Computed properties of Pt3ZnPb2 (Cmcm)

This crystal was built from Pt3BiSb2 (Cmcm; itself a constructed crystal) by replacing Bi by Zn, then replacing Sb by Pb.

Method
The DFT code relaxed the cell in r2SCAN, with the DFT code's soft PAW datasets, plane waves to 500 eV, Gaussian smearing of 0.1 eV. A copy was also relaxed with the hybrid HSE06, PBEsol and the hybrid HSE12+SOC.

Computing times, on virtual CPUs of a shared AMD EPYC server
Method | k-points | One run
r2SCAN | 6×6×6 | 2.4 min on 1 CPU
PBEsol | 6×6×6 | 1.7 min on 1 CPU
HSE06 | 6×6×6 | 64 s on 12 CPUs
HSE12+SOC | 6×6×6 | 5.9 min on 16 CPUs
One run is the wall time to compute the 12-atom cell from scratch, at fixed geometry with those k-points, plus any analysis of its bands, orbitals and charges, which differs between methods.

HSE06 tends to make a metal's bands too wide and its moments too large, so a GGA is often nearer to measurement. HSE12+SOC tends to make a metal's bands too wide and its moments too large, so a GGA is often nearer to measurement. HSE12 is a refit of the screened hybrid HSE06, with more exact exchange. The density of states is a broadened average over interpolated bands, and can be 20% or more from the value at the Fermi level itself.

Properties
Property | r2SCAN | HSE06 | PBEsol | HSE12+SOC
Formation energy (eV/atom) | −0.336 | −0.394 | −0.236 | n/a
Volume per atom (Å³) | 20.10 | 20.08 | 19.67 | 19.88
Bulk modulus (GPa) | 112 | n/a | 121 | n/a
Density of states within 0.4 eV of E_F (states/eV per atom) | 0.35 | 0.31 | 0.37 | 0.28
Shear modulus (GPa) | 31 | n/a | 31 | n/a
Debye temperature from elasticity (K) | 181 | n/a | 178 | n/a

It has no band gap in r2SCAN. It has none in HSE06 or HSE12+SOC either.

Stability
At 0 K, PBEsol finds no imaginary vibration at the zone centre.

Structure
data_Pt3ZnPb2
_symmetry_space_group_name_H-M 'Cmcm'
_symmetry_Int_Tables_number 63
_cell_length_a 11.829
_cell_length_b 7.337
_cell_length_c 5.559
_cell_angle_alpha 90
_cell_angle_beta 90
_cell_angle_gamma 90
loop_
_atom_site_label
_atom_site_fract_x
_atom_site_fract_y
_atom_site_fract_z
Pb1 0.3247 0.3311 0.25
Pt1 0 0 0
Pt2 0.3612 0 0
Zn1 0 0.301 0.25